Relaxed structures from a DFT study of an O vacancy holding one H in amorphous In-Zn oxide (In:Zn = 2:1)

They can include metastable forms and reference structures, such as a clean host or a free molecule. Learned potentials proposed many of the starting structures, and made any amorphous part.

A periodic cell (HIn48O95Zn24, charge +1), relaxed in r2SCAN:
168
Lattice="13.0218 0 0 0 13.0218 0 0 0 13.0218" pbc="T T T"
Zn 5.645 10.853 0.029
O 3.67 4.822 0.172
O 2.699 1.105 0.309
In -0.001 7.527 0.313
O 2.195 7.629 0.439
O 5.094 2.047 0.604
O 10.907 8.009 0.577
O 2.502 10.868 0.687
Zn 12.807 4.621 0.791
Zn 9.864 6.317 0.858
Zn 7.29 8.73 0.945
Zn 3.33 9.179 0.91
In 6.96 2.776 0.99
In 5.826 5.94 0.997
O 6.482 12.32 1.035
O 0.424 12.822 0.972
In 3.231 3.018 1.076
O 10.836 4.345 1.115
O 0.984 3.206 1.249
O 5.265 9.353 1.283
In 8.483 11.791 1.335
O 10.251 0.064 1.433
O 11.766 10.397 1.446
O 7.757 6.891 1.483
In 2.477 12.591 1.806
O 0.358 6.236 1.957
O 8.616 9.78 2.02
In 2.438 6.647 2.364
In 12.103 12.179 2.397
O 6.227 4.303 2.471
In 10.625 8.899 2.463
O 4.548 6.656 2.605
O 7.427 1.72 2.771
O 2.994 4.171 2.861
O 10.432 6.513 2.853
O 2.758 8.812 2.883
Zn 9.412 0.855 3.136
In 5.996 12.816 3.066
O 3.876 0.179 3.162
In 10.49 4.259 3.167
In 4.92 8.802 3.288
O 1.174 11.745 3.449
O 8.164 12.294 3.378
In 8.428 6.806 3.626
O 12.395 8.685 3.707
O 1.034 1.491 3.778
In 1.263 3.547 3.811
In 4.698 4.846 3.806
O 5.857 10.689 3.823
In 12.584 6.587 3.92
O 10.393 2.339 3.993
O 6.881 8.139 4.008
In 1.214 9.749 3.958
O 12.382 4.484 4.145
O 8.649 4.772 4.05
In 7.951 10.185 4.118
O 11.235 12.86 4.067
In 7.288 3.216 4.208
O 1.696 6.459 4.326
O 9.561 8.703 4.297
Zn 12.252 1.455 4.445
Zn 2.362 0.19 4.53
O 5.371 3.35 5.242
O 5.925 12.962 5.251
O 4.381 8.784 5.393
O 4.794 6.103 5.461
H 3.17 11.482 5.504
O 8.978 11.276 5.644
O 8.076 2.01 5.738
In 11.153 8.78 5.685
Zn 10.873 11.86 5.684
O 1.612 4.016 5.811
In 2.845 7.329 5.819
O 1.494 8.954 5.845
In 4.943 10.977 5.757
Zn 7.831 13.011 5.773
Zn 4.963 1.489 5.928
O 11.589 6.727 5.86
In 6.214 7.781 5.991
O 12.205 10.507 5.992
O 3.07 0.993 6.17
In 10.145 2.334 6.221
O 12.323 2.358 6.207
O 7.922 6.611 6.427
In 12.636 4.532 6.48
O 6.673 9.826 6.595
Zn 9.84 6.334 6.807
O 10.742 0.333 6.863
Zn 2.134 2.55 6.889
O 10.507 4.379 6.925
In 4.794 4.719 7.011
O 9.822 8.795 7.348
In 0.897 10.307 7.279
Zn 12.732 0.894 7.468
In 8.431 10.549 7.539
Zn 7.351 2.579 7.567
O 3.109 6.211 7.594
O 7.906 12.695 7.737
Zn 2.989 12.768 7.66
O 5.742 1.513 7.756
O 1.044 12.345 7.801
O 4.647 11.319 7.94
O 3.611 3.391 8.052
O 6.552 4.362 8.08
O 5.626 7.578 8.063
O 9.174 2.263 8.204
O 0.351 5.162 8.305
O 1.147 2.082 8.509
In 7.303 6.299 8.483
Zn 5.711 9.557 8.476
O 2.348 9.367 8.654
In 9.761 0.213 8.756
O 9.422 6.193 8.872
In 6.112 12.706 8.862
In 9.757 4.114 8.951
O 12.629 10.276 8.994
In 2.277 4.678 9.069
In 3.621 7.559 9.102
In 10.867 9.163 9.084
O 9.765 11.043 9.135
O 11.783 0.762 9.294
Zn 4.888 2.333 9.253
O 6.986 10.728 9.358
O 3.605 0.095 9.468
O 12.145 7.658 9.786
In 0.056 12.215 9.876
Zn 2.398 1.551 9.985
In 12.734 2.494 10.136
In 3.568 10.982 10.054
O 3.979 5.486 10.224
In 0.832 8.918 10.161
O 4.625 9.084 10.176
O 11.306 4.046 10.319
In 12.742 5.709 10.258
O 1.891 7.118 10.424
O 6.208 1.065 10.503
O 7.306 6.897 10.507
O 8.491 3.64 10.569
O 9.084 0.296 10.741
O 1.129 3.998 10.698
Zn 9.371 7.077 10.73
O 1.604 10.983 10.773
O 3.895 2.507 10.911
O 9.772 8.961 10.915
In 8.384 10.693 10.856
O 0.918 0.883 11.042
Zn 7.899 1.825 11.045
Zn 6.044 8.219 11.301
Zn 7.615 5.173 11.412
Zn 4.705 4.152 11.567
O 4.64 11.768 11.709
O 11.945 11.753 11.701
In 4.638 0.782 12.026
In 3.128 6.444 11.988
O 9.425 5.713 12.116
O 0.006 9.219 12.149
O 11.645 2.027 12.197
In 10.136 3.651 12.216
O 7.061 9.636 12.221
In 10.463 0.243 12.318
O 12.665 5.816 12.314
O 5.02 7.173 12.539
In 10.971 9.86 12.475
O 6.378 4.402 12.614
O 9.401 11.291 12.555
In 0.749 11.132 12.694
O 8.644 2.233 12.898
In 0.599 1.616 12.985

A periodic cell (HIn48O95Zn24, charge +1), relaxed in HSE06:
168
Lattice="13.0218 0 0 0 13.0218 0 0 0 13.0218" pbc="T T T"
Zn 5.653 10.868 0.021
O 3.634 4.818 0.17
O 2.693 1.095 0.328
In 0.029 7.537 0.302
O 2.198 7.634 0.449
O 5.074 2.062 0.582
O 10.951 8.018 0.579
O 2.49 10.864 0.678
Zn 12.831 4.636 0.785
Zn 9.987 6.288 0.828
Zn 3.336 9.186 0.922
In 6.92 2.8 1.009
In 5.787 5.944 0.996
Zn 7.266 8.742 0.95
O 0.42 12.806 0.959
In 3.21 3.016 1.076
O 10.862 4.334 1.121
O 6.505 12.301 1.052
O 0.995 3.204 1.2
O 5.261 9.372 1.306
In 8.502 11.778 1.318
O 10.248 0.061 1.399
O 7.683 6.899 1.468
O 11.722 10.407 1.456
In 2.482 12.571 1.795
O 0.366 6.26 1.966
O 8.622 9.775 2.009
In 2.427 6.701 2.384
In 12.098 12.181 2.378
O 6.211 4.316 2.477
In 10.636 8.89 2.461
O 4.52 6.648 2.612
O 7.403 1.733 2.778
O 10.412 6.517 2.826
O 3.007 4.101 2.892
O 2.767 8.831 2.9
O 3.887 0.127 3.147
Zn 9.4 0.874 3.099
In 6.016 12.788 3.072
In 10.494 4.269 3.17
In 4.938 8.799 3.301
O 1.183 11.746 3.438
O 8.183 12.291 3.353
In 8.399 6.8 3.53
O 12.409 8.68 3.699
O 1.019 1.53 3.768
In 1.266 3.57 3.842
In 4.686 4.84 3.809
O 5.889 10.672 3.847
In 12.6 6.596 3.936
O 10.38 2.352 3.984
O 8.639 4.783 4.016
O 6.891 8.122 4.025
In 1.212 9.761 3.955
O 11.252 12.859 4.047
O 12.383 4.502 4.14
In 7.974 10.188 4.1
In 7.291 3.223 4.209
O 1.707 6.467 4.338
O 9.566 8.711 4.273
Zn 12.236 1.47 4.43
Zn 2.374 0.257 4.49
O 5.387 3.354 5.243
O 5.938 12.952 5.245
O 4.406 8.767 5.391
O 4.789 6.089 5.462
O 8.967 11.27 5.643
H 3.223 11.46 5.602
O 8.083 2.024 5.736
In 11.12 8.775 5.682
Zn 10.87 11.867 5.67
O 1.579 4.013 5.833
O 11.562 6.739 5.842
In 2.857 7.347 5.821
O 1.523 8.983 5.831
In 4.982 10.964 5.777
Zn 7.833 13.017 5.791
Zn 4.978 1.483 5.927
In 6.23 7.774 6.005
O 12.182 10.482 6.001
O 3.076 1.002 6.154
In 10.139 2.328 6.227
O 12.3 2.355 6.201
In 12.626 4.51 6.503
O 7.906 6.608 6.482
O 6.679 9.817 6.62
Zn 9.824 6.304 6.807
O 10.729 0.331 6.866
Zn 2.14 2.55 6.903
O 10.513 4.368 6.937
In 4.796 4.728 7.012
In 0.88 10.294 7.276
O 9.827 8.818 7.364
Zn 12.72 0.894 7.471
In 8.441 10.553 7.543
Zn 7.349 2.594 7.567
O 3.111 6.238 7.592
Zn 2.989 12.742 7.626
O 7.923 12.688 7.749
O 5.756 1.497 7.758
O 1.038 12.325 7.786
O 3.602 3.416 8.048
O 4.681 11.323 7.983
O 6.537 4.369 8.081
O 5.622 7.573 8.074
O 9.177 2.268 8.201
O 0.351 5.187 8.3
O 1.122 2.079 8.503
In 7.29 6.29 8.505
Zn 5.724 9.554 8.492
O 2.325 9.357 8.642
In 9.767 0.214 8.766
O 9.409 6.166 8.883
In 6.142 12.698 8.871
In 9.758 4.101 8.968
O 12.628 10.273 8.996
In 2.273 4.705 9.061
In 3.607 7.577 9.103
In 10.876 9.166 9.089
Zn 4.857 2.297 9.231
O 9.762 11.039 9.152
O 11.792 0.749 9.296
O 3.575 0.102 9.442
O 7.012 10.721 9.367
O 12.155 7.659 9.781
In 0.067 12.212 9.857
Zn 2.376 1.546 9.979
In 12.729 2.487 10.142
In 3.58 11.004 10.051
O 3.951 5.494 10.229
In 0.831 8.92 10.154
O 4.61 9.096 10.17
O 11.309 4.034 10.323
In 12.731 5.703 10.254
O 1.907 7.151 10.442
O 6.213 1.036 10.508
O 7.303 6.881 10.519
O 8.496 3.637 10.576
O 9.138 0.358 10.748
O 1.116 4.004 10.663
Zn 9.363 7.056 10.729
O 1.614 10.99 10.749
O 3.894 2.493 10.896
O 9.798 8.94 10.921
In 8.394 10.622 10.858
O 0.902 0.885 11.048
Zn 7.896 1.824 11.073
Zn 6.022 8.201 11.302
Zn 7.623 5.156 11.446
Zn 4.669 4.15 11.572
O 11.963 11.741 11.69
O 4.616 11.788 11.719
In 4.633 0.796 12.017
In 3.117 6.446 11.994
O 9.441 5.693 12.125
O 0.018 9.233 12.15
O 11.642 2.018 12.204
In 10.127 3.626 12.228
O 7.045 9.627 12.214
In 10.501 0.214 12.296
O 12.684 5.837 12.308
In 10.989 9.861 12.48
O 9.406 11.276 12.529
O 6.343 4.421 12.62
O 4.987 7.185 12.553
In 0.77 11.144 12.661
O 8.597 2.294 12.928
In 0.598 1.601 12.989

A periodic cell (HIn48O95Zn24, charge -1), relaxed in r2SCAN:
168
Lattice="13.0218 0 0 0 13.0218 0 0 0 13.0218" pbc="T T T"
O 3.674 4.768 0.178
O 2.712 1.088 0.324
In 12.998 7.586 0.311
O 2.192 7.649 0.406
O 5.145 1.999 0.607
O 10.884 8.049 0.575
O 2.533 10.933 0.661
Zn 12.792 4.646 0.797
Zn 9.874 6.343 0.836
In 7.024 2.758 0.911
Zn 3.295 9.227 0.879
In 5.829 5.906 0.999
Zn 7.272 8.756 0.958
O 6.472 12.273 0.963
O 0.406 12.854 0.95
In 3.242 2.973 1.088
O 10.803 4.355 1.105
O 5.24 9.344 1.244
O 0.966 3.233 1.262
O 10.196 0.105 1.433
In 8.469 11.804 1.418
O 7.741 6.898 1.461
O 11.559 10.458 1.47
O 0.354 6.282 1.943
In 2.663 12.56 1.948
O 8.552 9.795 2.099
In 2.409 6.733 2.347
In 12.066 12.215 2.372
O 6.184 4.292 2.458
In 10.615 8.906 2.501
O 7.812 1.992 2.641
O 4.503 6.621 2.581
O 10.43 6.535 2.824
O 3.043 3.949 2.931
O 2.747 8.817 2.858
In 5.749 12.552 2.975
Zn 9.43 0.936 3.119
In 10.477 4.314 3.166
In 4.878 8.756 3.266
O 0.912 11.748 3.309
O 7.961 12.389 3.43
In 8.433 6.826 3.611
O 12.431 8.731 3.713
In 4.661 4.834 3.807
O 5.817 10.586 3.81
O 0.982 1.506 3.879
In 1.247 3.572 3.86
In 12.633 6.644 3.923
O 10.424 2.432 4.037
O 6.822 8.062 3.976
O 11.134 12.941 4.027
O 12.383 4.545 4.125
O 8.643 4.82 4.083
In 1.452 9.923 4.118
In 7.275 3.257 4.163
In 7.896 10.126 4.212
O 1.749 6.369 4.299
O 9.563 8.665 4.34
Zn 12.187 1.512 4.471
Zn 2.069 0.018 4.603
O 3.052 11.348 4.701
O 5.355 3.325 5.228
O 5.747 12.922 5.153
O 4.326 8.737 5.414
O 4.767 6.08 5.464
In 11.284 8.831 5.646
O 9.05 11.271 5.581
Zn 7.749 12.984 5.584
O 8.015 2.001 5.677
Zn 10.906 11.926 5.662
In 4.816 10.912 5.754
Zn 4.857 1.462 5.9
O 1.561 4.065 5.862
O 11.643 6.742 5.874
In 2.784 7.285 5.864
O 1.339 8.814 5.904
In 6.184 7.759 5.976
O 12.247 10.599 6.019
O 2.945 1.002 6.119
In 10.064 2.424 6.2
O 12.26 2.466 6.247
O 6.796 9.797 6.378
In 12.582 4.633 6.499
O 7.913 6.648 6.452
O 10.663 0.419 6.816
Zn 9.848 6.492 6.846
Zn 2.065 2.551 6.878
O 10.442 4.462 6.929
In 4.768 4.704 7.016
H 2.588 11.202 7.013
O 9.912 8.748 7.303
In 0.952 10.384 7.304
Zn 12.55 1.028 7.496
Zn 7.276 2.579 7.496
In 8.468 10.533 7.462
O 3.098 6.161 7.626
O 7.869 12.669 7.6
Zn 2.656 12.766 7.579
O 5.709 1.463 7.687
O 4.822 11.119 7.948
O 0.681 12.56 7.897
O 3.618 3.343 8.024
O 6.548 4.375 8.043
O 5.612 7.571 8.057
O 9.09 2.309 8.178
O 0.324 5.196 8.344
In 7.301 6.299 8.475
Zn 5.773 9.465 8.544
O 1.189 2.29 8.617
In 9.681 0.243 8.682
O 2.356 9.292 8.747
In 6.112 12.64 8.765
In 9.736 4.152 8.937
O 9.418 6.245 8.9
O 12.655 10.257 8.99
O 9.817 11.073 9.039
In 2.213 4.532 9.075
In 3.584 7.501 9.15
In 10.884 9.178 9.071
Zn 4.799 2.19 9.204
O 3.55 0.044 9.272
O 11.64 0.909 9.342
O 7.097 10.65 9.289
O 12.121 7.696 9.88
In 3.537 10.932 9.92
In 12.909 12.258 9.864
Zn 2.366 1.423 9.99
In 12.711 2.545 10.203
O 3.918 5.414 10.232
In 0.826 8.948 10.222
O 4.623 9.026 10.211
O 11.274 4.1 10.323
In 12.756 5.755 10.302
O 6.174 1.007 10.424
O 8.453 3.658 10.533
O 7.292 6.904 10.497
O 1.84 7.105 10.493
O 8.983 0.199 10.67
Zn 9.358 7.134 10.744
O 1.579 11.064 10.71
O 1.087 4.063 10.805
In 8.418 10.773 10.835
Zn 7.864 1.819 10.918
O 3.874 2.421 10.904
O 9.78 9.025 10.906
O 0.866 0.881 11.056
Zn 6.04 8.204 11.332
Zn 7.588 5.188 11.39
Zn 4.677 4.084 11.553
O 4.642 11.739 11.58
O 11.877 11.809 11.698
In 4.654 0.728 12.047
In 3.107 6.388 12.004
O 9.387 5.733 12.107
O 11.623 2.054 12.214
In 10.127 3.681 12.19
O 0.025 9.326 12.215
O 7.081 9.624 12.197
In 10.343 0.319 12.316
O 12.569 5.866 12.355
O 5.022 7.095 12.522
In 10.957 9.931 12.501
O 6.38 4.36 12.589
In 0.806 11.281 12.639
O 9.345 11.335 12.59
O 8.685 2.149 12.748
Zn 5.634 10.815 12.947
In 0.596 1.631 13.013

A periodic cell (HIn48O95Zn24, charge -1), relaxed in HSE06:
168
Lattice="13.0218 0 0 0 13.0218 0 0 0 13.0218" pbc="T T T"
In 0.637 1.531 0.115
O 3.617 4.777 0.179
In 0.042 7.587 0.344
O 2.202 7.627 0.429
O 2.71 1.006 0.535
O 5.099 2.045 0.519
O 10.981 8.045 0.564
Zn 10.162 6.267 0.74
Zn 12.859 4.64 0.771
In 5.683 5.902 0.918
Zn 7.218 8.717 0.899
Zn 3.292 9.205 0.907
O 6.733 12.278 0.861
In 6.93 2.817 0.971
O 2.459 10.915 0.973
O 0.162 12.801 0.983
In 3.213 2.964 1.103
O 10.891 4.335 1.114
O 1.017 3.232 1.214
O 5.217 9.377 1.249
In 8.668 11.654 1.326
O 10.195 0.129 1.38
O 7.514 6.871 1.393
O 11.332 10.496 1.521
In 3.476 12.452 1.931
O 0.367 6.282 1.985
O 8.545 9.661 2.026
O 6.171 4.276 2.435
In 2.417 6.716 2.367
In 10.602 8.821 2.502
In 11.999 12.159 2.497
O 4.491 6.6 2.571
O 7.443 1.736 2.73
O 10.311 6.532 2.739
O 2.782 8.762 2.9
In 6.172 12.793 2.885
O 3.057 3.911 2.967
Zn 9.392 0.901 3.085
In 10.491 4.35 3.173
In 4.951 8.775 3.254
O 8.199 12.248 3.32
In 8.302 6.763 3.384
O 12.382 8.68 3.724
O 0.901 1.556 3.828
In 4.676 4.835 3.798
O 5.958 10.626 3.762
O 0.521 11.705 3.843
In 1.258 3.578 3.9
O 10.328 2.463 4.004
O 8.581 4.791 3.962
In 12.719 6.653 4.008
O 6.83 8.035 4.004
O 12.385 4.562 4.136
In 1.534 9.976 4.051
In 7.977 10.141 4.146
O 3.172 11.53 4.14
O 11.014 12.983 4.077
In 7.267 3.212 4.176
O 1.792 6.338 4.329
O 9.536 8.675 4.33
Zn 12.119 1.53 4.443
Zn 1.883 0.009 4.545
O 5.869 13.017 5.063
O 5.372 3.366 5.229
O 4.758 6.115 5.435
O 4.369 8.825 5.357
In 4.813 11.062 5.484
O 8.959 11.3 5.636
O 8.039 2.02 5.708
In 11.191 8.781 5.654
Zn 10.863 11.916 5.692
Zn 7.76 13.004 5.744
In 2.83 7.374 5.813
O 1.381 8.881 5.832
Zn 4.856 1.477 5.857
O 1.521 3.995 5.9
O 11.602 6.72 5.874
In 6.217 7.757 5.995
O 2.958 0.92 6.067
In 10.079 2.377 6.233
O 12.243 2.406 6.254
O 12.031 10.507 6.284
In 12.561 4.574 6.522
O 7.833 6.531 6.538
O 6.79 9.72 6.545
H 2.37 11.253 6.453
O 10.681 0.386 6.904
Zn 2.099 2.462 6.878
O 10.449 4.419 6.946
Zn 9.786 6.449 6.877
In 4.733 4.785 7.003
In 0.888 10.405 7.285
O 9.851 8.708 7.359
Zn 12.606 0.974 7.545
Zn 7.287 2.592 7.515
In 8.436 10.54 7.505
Zn 2.874 12.557 7.503
O 3.057 6.243 7.578
O 4.761 11.333 7.576
O 5.681 1.5 7.669
O 7.883 12.705 7.706
O 3.596 3.398 7.97
O 0.84 12.529 7.985
O 5.551 7.559 8.055
O 9.098 2.309 8.191
O 6.411 4.323 8.158
O 0.297 5.223 8.329
Zn 5.666 9.609 8.313
In 7.224 6.258 8.53
O 1.213 2.29 8.636
O 2.316 9.438 8.735
In 6.042 12.695 8.729
In 9.715 0.257 8.768
O 9.367 6.175 8.914
In 9.764 4.118 8.969
In 2.178 4.549 9.019
In 3.537 7.585 9.089
In 10.897 9.201 9.052
O 12.647 10.304 9.067
O 9.719 11.046 9.101
Zn 4.925 2.437 9.162
O 6.92 10.76 9.335
O 3.605 12.91 9.315
O 11.738 0.888 9.382
Zn 2.421 1.356 9.904
O 12.149 7.723 9.885
In -0.001 12.272 9.932
O 4.624 9.118 10.089
In 3.52 10.93 10.115
O 3.849 5.41 10.201
In 12.778 2.537 10.286
O 11.303 4.072 10.346
In 12.72 5.765 10.288
In 0.811 9.009 10.261
O 6.215 1.039 10.415
O 7.266 6.873 10.522
O 1.89 7.234 10.471
O 8.482 3.656 10.556
Zn 9.34 7.092 10.718
O 9.151 0.394 10.754
O 3.887 2.409 10.819
O 1.09 4.146 10.768
In 8.353 10.619 10.806
O 9.793 8.966 10.886
O 1.601 11.045 10.878
Zn 7.893 1.837 11.036
O 0.967 0.91 11.124
Zn 5.967 8.19 11.251
Zn 4.606 4.096 11.535
Zn 7.62 5.16 11.454
O 11.953 11.766 11.7
O 4.531 11.771 11.793
In 4.714 0.779 11.959
In 3.041 6.374 11.961
O 9.431 5.709 12.107
O 11.683 2.054 12.245
In 10.142 3.636 12.215
O 7.027 9.583 12.15
In 10.524 0.24 12.312
O 0.07 9.35 12.306
O 12.614 5.899 12.356
O 9.402 11.271 12.446
O 4.905 7.156 12.468
In 11 9.897 12.477
O 6.292 4.394 12.552
In 0.848 11.295 12.797
O 8.597 2.345 12.892
Zn 5.737 10.87 13.004

A periodic cell (HIn48O95Zn24, charge +1), relaxed in r2SCAN:
168
Lattice="13.0218 0 0 0 13.0218 0 0 0 13.0218" pbc="T T T"
O 3.643 4.815 0.146
Zn 5.724 10.917 0.203
O 2.776 1.131 0.275
In 12.978 7.461 0.321
O 2.107 7.551 0.465
O 5.093 2.201 0.581
O 10.889 8.038 0.559
O 2.457 10.612 0.729
Zn 12.804 4.565 0.816
Zn 9.933 6.299 0.831
Zn 3.488 8.969 0.791
Zn 7.346 8.791 0.915
O 0.553 12.771 0.859
In 6.954 2.895 1.029
In 5.758 6.049 0.957
In 3.219 3.045 1.119
O 10.852 4.306 1.116
O 6.588 12.416 1.052
O 1.007 3.167 1.236
O 5.363 9.36 1.349
In 8.582 11.901 1.291
O 10.4 0.083 1.387
O 7.717 6.949 1.402
O 11.885 10.446 1.379
In 2.649 12.461 1.616
O 8.702 9.853 1.937
O 0.319 6.187 2.004
In 2.401 6.63 2.422
In 10.696 8.962 2.421
In 12.264 12.261 2.362
O 6.276 4.438 2.455
O 4.533 6.684 2.588
O 7.163 1.781 2.805
O 10.431 6.528 2.781
O 2.829 8.765 2.849
O 2.953 4.259 2.871
O 3.942 0.057 3.088
In 6.112 12.936 3.082
Zn 9.657 0.789 3.198
In 10.44 4.298 3.164
In 4.945 8.82 3.32
O 1.277 11.778 3.349
O 8.318 12.362 3.337
In 8.405 6.866 3.481
O 1.073 1.512 3.691
In 1.17 3.559 3.731
O 12.411 8.73 3.681
In 4.722 4.881 3.778
In 1.251 9.761 3.756
O 5.956 10.749 3.78
O 9.952 2.48 3.992
In 12.543 6.615 3.954
O 6.905 8.183 4.045
In 8.038 10.227 4.01
O 11.337 12.928 4.031
O 8.622 4.914 4.087
In 7.364 3.27 4.211
O 12.318 4.497 4.163
O 9.576 8.705 4.204
Zn 2.453 0.317 4.372
O 1.644 6.567 4.399
Zn 12.658 1.077 4.901
O 5.344 3.42 5.247
O 6.071 13.005 5.269
O 4.765 6.218 5.396
O 4.442 8.928 5.412
O 8.969 11.17 5.627
In 11.06 8.813 5.684
O 1.634 9.236 5.696
In 5.307 11.014 5.746
Zn 10.856 11.906 5.654
O 7.927 2.153 5.849
O 1.543 3.892 5.751
O 11.507 6.784 5.841
In 2.822 7.508 5.848
Zn 8.037 0.093 5.9
Zn 5.084 1.518 5.969
In 6.224 7.771 6.032
H 0.295 12.983 5.997
O 3.191 0.835 6.124
O 12.087 10.516 6.099
In 10.056 2.447 6.169
O 12.17 2.372 6.307
In 12.591 4.481 6.464
O 10.13 0.363 6.594
O 7.772 6.499 6.601
O 6.716 9.734 6.734
Zn 2.258 2.469 6.768
O 10.448 4.467 6.938
In 4.736 4.819 6.919
Zn 9.735 6.378 6.852
In 0.843 10.264 7.276
Zn 0.038 0.818 7.423
O 9.74 8.732 7.359
O 3.064 6.207 7.516
In 8.416 10.561 7.551
Zn 7.333 2.627 7.656
O 4.631 11.351 7.658
Zn 3.123 12.636 7.698
O 7.814 12.653 7.818
O 5.707 1.563 7.856
O 3.576 3.444 7.929
O 5.515 7.598 8.123
O 1.298 12.142 8.062
O 9.158 2.314 8.229
O 6.313 4.319 8.278
O 0.301 5.108 8.284
O 1.306 2.006 8.444
O 2.111 8.995 8.477
Zn 5.572 9.612 8.49
In 7.16 6.283 8.627
In 9.758 0.259 8.694
O 9.303 6.191 8.939
In 6.029 12.772 8.938
O 11.89 0.659 9.041
In 9.757 4.143 8.97
In 2.235 4.655 8.992
O 12.562 10.229 9.005
In 3.533 7.51 9.102
In 10.8 9.139 9.075
Zn 5.029 2.807 9.154
O 9.688 11.046 9.155
O 6.772 10.789 9.477
O 3.808 12.932 9.593
O 12 7.568 9.789
Zn 2.559 1.472 9.911
In 0.116 12.133 9.893
In 12.779 2.414 10.031
In 0.74 8.802 10.1
O 3.935 5.492 10.204
O 4.471 9.141 10.189
O 11.33 3.963 10.293
In 12.73 5.651 10.259
O 1.751 6.975 10.412
In 3.59 11.025 10.505
O 8.484 3.667 10.594
O 1.144 3.922 10.639
O 7.219 6.936 10.622
O 9.326 0.518 10.706
O 6.371 0.888 10.703
Zn 9.375 7.073 10.734
O 4.03 2.519 10.773
In 8.292 10.667 10.842
O 1.588 10.797 10.826
O 1.011 0.841 10.938
O 9.691 8.966 10.908
Zn 7.964 1.841 11.115
Zn 5.92 8.256 11.334
Zn 7.667 5.193 11.47
Zn 4.697 4.166 11.582
O 11.986 11.701 11.671
In 4.749 0.879 12.046
In 2.972 6.363 11.978
O 11.76 2.01 12.143
O 9.489 5.708 12.107
O 12.931 9.101 12.08
In 10.189 3.619 12.206
O 6.984 9.67 12.218
O 4.445 11.86 12.177
In 10.606 0.217 12.279
O 12.669 5.737 12.323
In 10.927 9.853 12.422
O 9.393 11.341 12.473
O 6.34 4.524 12.616
O 4.76 7.355 12.598
In 0.694 10.934 12.767
In 0.705 1.583 12.9
O 8.639 2.329 12.974
